Relaxed structures: P63/mmc AlTi4N3(0001) on Fm-3m TaN(100)

6 cells of AlTi4N3(0001) on 5 of TaN(100), with [11-20] along [011]; the film is strained by +4.2% and +0.2% in the plane and −1.2% along its normal. The learned potential PET-MAD placed the film on the substrate, for up to three pairs of terminations. DFT then relaxed up to 6 Å on each side of the interface, with the rest of the substrate held and the rest of the film rigid, and the same atoms of each slab alone.

The interface (6 Al, 48 N, 30 Ta and 24 Ti atoms), relaxed in r2SCAN+rVV10:
108
Lattice="3.1032 0 0 0 15.5158 0 0 0 38.4" pbc="T T F"
N 2.826 3.003 7.646
N 2.826 6.106 7.646
N 2.826 9.209 7.646
N 2.826 12.312 7.646
N 2.826 15.415 7.646
Ta 1.272 1.448 8.007
Ta 1.272 4.551 8.007
Ta 1.272 7.654 8.007
Ta 1.272 10.757 8.007
Ta 1.272 13.86 8.007
Ta 2.865 3.025 9.933
Ta 2.865 6.128 9.933
Ta 2.865 9.231 9.933
Ta 2.865 12.334 9.933
Ta 2.865 15.437 9.933
N 1.314 1.476 10.184
N 1.314 4.58 10.184
N 1.314 7.683 10.184
N 1.314 10.786 10.184
N 1.314 13.889 10.184
N 2.802 3.011 12.187
N 2.802 6.114 12.187
N 2.802 9.217 12.187
N 2.802 12.32 12.187
N 2.802 15.423 12.187
Ta 1.259 1.462 12.399
Ta 1.259 4.565 12.399
Ta 1.259 7.668 12.399
Ta 1.259 10.771 12.399
Ta 1.259 13.874 12.399
Ta 3.066 3.107 14.386
Ta 3.073 6.165 14.38
Ta 3.076 9.214 14.393
Ta 3.068 12.333 14.38
Ta 3.065 15.472 14.385
N 1.507 1.531 14.648
N 1.509 13.914 14.635
N 1.51 4.622 14.705
N 1.513 7.703 14.72
N 1.514 10.774 14.672
N 3.024 6.146 16.557
N 2.998 12.39 16.569
N 3.007 3.054 16.686
N 3.011 9.252 16.68
N 2.995 15.466 16.683
Ta 1.424 1.5 16.83
Ta 1.46 4.675 16.935
Ta 1.462 7.62 16.935
Ta 1.429 10.857 16.885
Ta 1.438 13.889 16.889
Ta 3.007 12.153 18.808
N 1.448 1.571 18.949
Ta 3.008 3.24 18.936
Ta 3.044 9.068 18.939
Ta 2.998 15.369 18.922
Ta 3.006 6.167 19.194
N 1.472 10.643 19.156
N 1.452 7.754 20.043
N 1.44 4.467 20.111
N 1.438 14.81 20.266
Ti 1.439 1.089 21.168
Ti 1.43 11.195 21.266
Ti 2.983 13.851 21.304
Ti 2.983 3.702 21.599
Ti 1.436 6.146 21.552
Ti 2.981 8.517 21.589
N 2.982 0.117 22.535
N 2.981 10.383 22.526
N 1.429 12.973 22.503
N 1.43 2.717 22.565
N 2.984 5.306 22.738
N 1.426 7.824 22.762
Ti 2.98 1.831 23.727
Ti 2.98 12.138 23.691
Ti 1.427 14.767 23.72
Ti 1.427 9.617 23.768
Ti 1.429 4.394 23.875
Ti 2.98 6.992 23.868
N 1.427 0.949 24.982
N 2.979 3.524 25.041
N 2.978 8.742 25.044
N 1.427 11.315 24.997
N 2.978 13.89 24.964
N 1.427 6.138 25.077
Ti 2.978 0.103 26.247
Ti 1.426 2.689 26.247
Ti 2.978 5.275 26.247
Ti 1.426 7.861 26.247
Ti 2.978 10.447 26.247
Ti 1.426 13.033 26.247
N 2.98 1.832 27.428
N 1.428 4.418 27.428
N 2.98 7.003 27.428
N 1.428 9.589 27.428
N 2.98 12.175 27.428
N 1.428 14.761 27.428
Ti 1.429 0.976 28.555
Ti 2.981 3.562 28.555
Ti 1.429 6.147 28.555
Ti 2.981 8.733 28.555
Ti 1.429 11.319 28.555
Ti 2.981 13.905 28.555
Al 2.989 0.147 30.757
Al 1.437 2.733 30.757
Al 2.989 5.319 30.757
Al 1.437 7.905 30.757
Al 2.989 10.491 30.757
Al 1.437 13.077 30.757

The strained slab of P63/mmc AlTi4N3(0001) alone (6 Al, 18 N and 24 Ti atoms), relaxed in r2SCAN+rVV10:
48
Lattice="3.1032 0 0 0 15.5158 0 0 0 22.4" pbc="T T F"
Ti 1.332 1 6.571
Ti 2.884 3.586 6.571
Ti 1.332 6.172 6.571
Ti 2.884 8.758 6.571
Ti 1.332 11.344 6.571
Ti 2.884 13.93 6.571
N 2.884 0.138 7.648
N 1.332 2.724 7.648
N 2.884 5.31 7.648
N 1.332 7.896 7.648
N 2.884 10.482 7.648
N 1.332 13.068 7.648
Ti 2.884 1.87 8.858
Ti 1.332 4.456 8.858
Ti 2.884 7.042 8.858
Ti 1.332 9.627 8.858
Ti 2.884 12.213 8.858
Ti 1.332 14.8 8.858
N 1.332 1.004 10.103
N 2.884 3.59 10.103
N 1.332 6.176 10.103
N 2.884 8.762 10.103
N 1.332 11.348 10.103
N 2.884 13.934 10.103
Ti 2.883 0.143 11.317
Ti 1.331 2.729 11.317
Ti 2.883 5.315 11.317
Ti 1.331 7.901 11.317
Ti 2.883 10.487 11.317
Ti 1.331 13.073 11.317
N 2.885 1.872 12.498
N 1.333 4.458 12.498
N 2.885 7.043 12.498
N 1.333 9.63 12.498
N 2.885 12.216 12.498
N 1.333 14.801 12.498
Ti 1.334 1.016 13.625
Ti 2.886 3.602 13.625
Ti 1.334 6.187 13.625
Ti 2.886 8.773 13.625
Ti 1.334 11.36 13.625
Ti 2.886 13.945 13.625
Al 2.894 0.187 15.827
Al 1.342 2.773 15.827
Al 2.894 5.359 15.827
Al 1.342 7.945 15.827
Al 2.894 10.531 15.827
Al 1.342 13.117 15.827
